Relaxed point defects in SrTa2O6 (Pbcn)

Each is one defect in a periodic cell, named by the atoms that it adds and removes. Nearby atoms may have rearranged, and its site needn't be the most stable one. Unless it was free, the lattice is the bulk crystal's, which may come from another functional.

F in place of one O atom (FO95Sr16Ta32, charge -1), loosely relaxed in r2SCAN:
144
Lattice="0 -11.8369 0 0 -5.9185 10.5765 -15.4615 0 0" pbc="T T T"
O -13.86 -9.133 0.078
O -9.468 -6.344 0.122
O -13.848 -3.3 0.099
O -9.375 -0.343 0.085
O -11.649 -8.081 0.409
O -1.413 -11.202 0.571
O -6.31 -8.245 0.579
O -1.44 -5.285 0.559
O -6.281 -2.34 0.571
O -11.427 -10.866 0.747
O -11.534 -5.093 0.727
O -11.707 -2.086 0.685
Ta -2.602 -9.931 1.021
Ta -5.128 -6.969 1.022
Ta -2.606 -4.004 1.02
Ta -5.115 -1.054 1.015
Sr -7.758 -10.206 1.32
Sr -0.002 -7.259 1.309
Sr -7.757 -4.328 1.336
Sr -15.419 -1.312 1.298
Ta -12.565 -9.458 1.579
Ta -12.86 -3.996 1.62
Ta -10.344 -1.031 1.622
Ta -10.525 -7.039 1.766
F -13.873 -11.103 1.998
O -3.967 -10.972 1.962
O -3.763 -8.017 1.955
O -3.971 -5.052 1.959
O -9.166 -2.321 2.039
O -3.742 -2.087 1.96
O -9.294 -8.294 2.126
O -14.022 -5.294 2.055
O -6.088 -12.201 2.554
O -1.646 -9.251 2.566
O -6.098 -6.285 2.563
O -1.624 -3.325 2.558
O -9.342 -11.482 2.75
O -13.983 -8.642 2.745
O -9.357 -5.574 2.738
O -13.843 -2.578 2.725
O -1.408 -12.459 3.205
O -6.295 -9.495 3.207
O -1.464 -6.533 3.195
O -6.273 -3.576 3.204
O -11.455 -12.726 3.343
O -11.701 -3.787 3.328
O -11.784 -9.878 3.483
O -11.363 -6.628 3.587
Ta -2.591 -13.731 3.659
Ta -5.124 -10.775 3.66
Ta -2.62 -7.82 3.662
Ta -5.115 -4.862 3.668
Sr -15.363 -10.475 3.904
Sr -7.723 -13.461 3.952
Sr -7.774 -7.532 3.958
Sr -15.446 -4.613 3.955
Ta -12.768 -7.892 4.152
Ta -12.835 -13.756 4.255
Ta -10.333 -10.828 4.3
Ta -10.317 -4.843 4.255
O -3.96 -12.696 4.605
O -3.762 -9.73 4.602
O -3.984 -6.781 4.604
O -13.996 -6.611 4.572
O -3.747 -3.827 4.607
O -14.002 -12.453 4.679
O -9.177 -9.513 4.735
O -9.113 -3.561 4.694
O -1.633 -14.429 5.201
O -6.092 -11.465 5.2
O -1.642 -8.487 5.202
O -6.093 -5.54 5.208
O -13.829 -3.34 5.339
O -9.323 -12.227 5.399
O -13.787 -9.239 5.389
O -9.293 -6.221 5.431
O -1.424 -11.185 5.815
O -6.278 -14.171 5.856
O -6.3 -8.251 5.852
O -1.435 -5.302 5.856
O -11.71 -13.957 5.964
O -11.444 -11.021 6.035
O -11.67 -8.027 5.966
O -11.455 -5.044 5.974
Ta -5.116 -12.885 6.309
Ta -2.602 -9.922 6.294
Ta -5.133 -6.97 6.311
Ta -2.603 -4.019 6.311
Sr -15.381 -7.274 6.537
Sr -0.016 -13.139 6.56
Sr -7.747 -10.224 6.623
Sr -7.752 -4.3 6.62
Ta -10.345 -12.902 6.913
Ta -12.824 -9.935 6.916
Ta -10.331 -6.969 6.894
Ta -12.841 -4.035 6.867
O -3.75 -13.928 7.248
O -3.967 -10.966 7.245
O -3.755 -8 7.248
O -14.022 -11.21 7.337
O -14.011 -5.322 7.317
O -3.976 -5.049 7.254
O -9.194 -14.2 7.382
O -9.161 -8.253 7.362
O -6.093 -12.202 7.848
O -1.639 -9.248 7.842
O -1.634 -15.169 7.852
O -13.897 -14.448 7.941
O -6.102 -6.286 7.855
O -9.343 -11.517 8.048
O -13.83 -8.522 8.025
O -9.365 -5.551 8.052
O -6.287 -15.406 8.513
O -11.54 -12.668 8.547
O -1.447 -12.451 8.487
O -6.28 -9.493 8.502
O -1.408 -6.543 8.479
O -11.745 -15.661 8.582
O -11.483 -6.778 8.606
O -11.72 -9.76 8.661
Ta -2.608 -13.738 8.949
Ta -2.59 -7.809 8.939
Ta -5.126 -16.695 8.955
Ta -5.114 -10.778 8.952
Sr -15.416 -16.415 9.247
Sr -15.453 -10.472 9.238
Sr -7.779 -13.43 9.275
Sr -7.761 -7.546 9.269
Ta -12.939 -13.718 9.436
Ta -12.829 -7.833 9.541
Ta -10.362 -16.671 9.558
Ta -10.337 -10.864 9.6
O -3.755 -15.662 9.899
O -3.977 -12.702 9.893
O -3.749 -9.74 9.895
O -3.961 -6.777 9.893
O -9.164 -15.409 9.991
O -14.059 -12.411 9.96
O -9.171 -9.554 10.013
O -13.991 -6.534 9.993
O -6.098 -17.386 10.495
O -1.639 -14.422 10.491
O -6.098 -11.465 10.489
O -1.623 -8.494 10.489

F in place of one O atom (FO95Sr16Ta32, atomic moments summing to 0.8 μB), loosely relaxed in r2SCAN:
144
Lattice="0 -11.8369 0 0 -5.9185 10.5765 -15.4615 0 0" pbc="T T T"
O -13.865 -9.147 0.067
O -9.402 -6.324 0.085
O -13.836 -3.313 0.088
O -9.377 -0.358 0.071
O -11.704 -8.036 0.529
O -1.415 -11.207 0.59
O -6.289 -8.26 0.568
O -1.443 -5.296 0.566
O -6.282 -2.349 0.582
O -11.465 -10.927 0.697
O -11.505 -5.078 0.687
O -11.699 -2.094 0.674
Ta -2.603 -9.931 1.025
Ta -5.121 -6.978 1.021
Ta -2.608 -4.013 1.025
Ta -5.118 -1.059 1.026
Sr -7.732 -10.225 1.312
Sr -0.002 -7.255 1.305
Sr -7.734 -4.319 1.328
Sr -15.452 -1.34 1.307
Ta -12.598 -9.603 1.531
Ta -12.854 -4.019 1.613
Ta -10.336 -1.051 1.618
Ta -10.372 -7.017 1.666
F -13.936 -11.091 2.039
O -3.965 -10.975 1.967
O -3.752 -8.02 1.96
O -3.971 -5.055 1.966
O -3.745 -2.093 1.966
O -9.172 -8.285 2.073
O -14.022 -5.3 2.074
O -9.165 -2.338 2.054
O -6.093 -12.2 2.558
O -1.626 -9.236 2.557
O -6.097 -6.287 2.555
O -1.621 -3.317 2.552
O -9.357 -11.476 2.73
O -13.825 -8.493 2.736
O -9.368 -5.589 2.724
O -13.825 -2.583 2.712
O -1.415 -12.457 3.217
O -6.282 -9.498 3.207
O -1.448 -6.531 3.205
O -6.285 -3.585 3.218
O -11.477 -12.71 3.317
O -11.704 -3.819 3.314
O -11.708 -9.752 3.419
O -11.493 -6.761 3.366
Ta -2.597 -13.734 3.663
Ta -5.115 -10.779 3.665
Ta -2.611 -7.816 3.664
Ta -5.116 -4.868 3.669
Sr -15.419 -10.47 3.934
Sr -7.726 -13.462 3.958
Sr -7.727 -7.551 3.971
Sr -0.007 -4.588 3.965
Ta -12.843 -13.746 4.249
Ta -10.332 -10.793 4.278
Ta -12.855 -7.832 4.298
Ta -10.344 -4.874 4.252
O -3.961 -12.696 4.609
O -3.754 -9.732 4.606
O -3.975 -6.78 4.609
O -3.755 -3.824 4.61
O -14.015 -12.448 4.669
O -9.156 -9.509 4.736
O -14.025 -6.545 4.735
O -9.164 -3.595 4.694
O -1.631 -14.441 5.195
O -6.091 -11.472 5.198
O -1.627 -8.503 5.194
O -6.1 -5.562 5.2
O -13.83 -3.331 5.346
O -9.345 -12.221 5.38
O -13.831 -9.244 5.394
O -9.358 -6.287 5.375
O -1.427 -11.192 5.833
O -6.283 -14.174 5.858
O -6.282 -8.265 5.865
O -1.449 -5.305 5.863
O -11.49 -5.069 5.947
O -11.708 -13.945 5.955
O -11.472 -10.992 5.992
O -11.704 -8.023 5.991
Ta -5.115 -12.889 6.309
Ta -2.605 -9.923 6.302
Ta -5.122 -6.974 6.315
Ta -2.612 -4.017 6.314
Sr -0.019 -13.153 6.566
Sr -7.726 -10.229 6.621
Sr -0.004 -7.264 6.622
Sr -7.726 -4.299 6.602
Ta -10.338 -12.903 6.9
Ta -12.834 -9.945 6.925
Ta -10.328 -6.981 6.907
Ta -12.852 -4.031 6.877
O -3.752 -13.934 7.25
O -3.963 -10.97 7.251
O -3.75 -8.009 7.253
O -14.021 -5.306 7.349
O -3.979 -5.056 7.255
O -9.182 -14.197 7.361
O -14.016 -11.225 7.353
O -9.162 -8.262 7.367
O -1.632 -15.163 7.845
O -6.092 -12.199 7.844
O -1.627 -9.228 7.835
O -6.102 -6.287 7.849
O -13.875 -14.432 7.954
O -9.354 -11.499 8.023
O -13.827 -8.516 8.026
O -9.358 -5.55 8.006
O -6.287 -15.418 8.509
O -1.446 -12.452 8.49
O -6.275 -9.498 8.51
O -1.441 -6.53 8.52
O -11.729 -15.665 8.582
O -11.515 -12.68 8.573
O -11.71 -9.753 8.629
O -11.478 -6.777 8.612
Ta -2.607 -13.739 8.95
Ta -5.12 -16.703 8.959
Ta -5.11 -10.785 8.957
Ta -2.608 -7.819 8.958
Sr -0.01 -10.474 9.242
Sr -15.442 -16.404 9.26
Sr -7.741 -13.455 9.252
Sr -7.73 -7.551 9.267
Ta -10.348 -16.698 9.524
Ta -12.93 -13.7 9.455
Ta -10.337 -10.824 9.565
Ta -12.843 -7.823 9.552
O -3.754 -15.669 9.902
O -3.972 -12.701 9.895
O -3.746 -9.738 9.897
O -3.973 -6.783 9.901
O -9.178 -15.421 9.986
O -14.059 -12.403 9.966
O -9.166 -9.534 10.004
O -13.999 -6.529 10.02
O -6.101 -17.403 10.489
O -1.634 -14.431 10.485
O -6.096 -11.476 10.487
O -1.622 -8.511 10.49
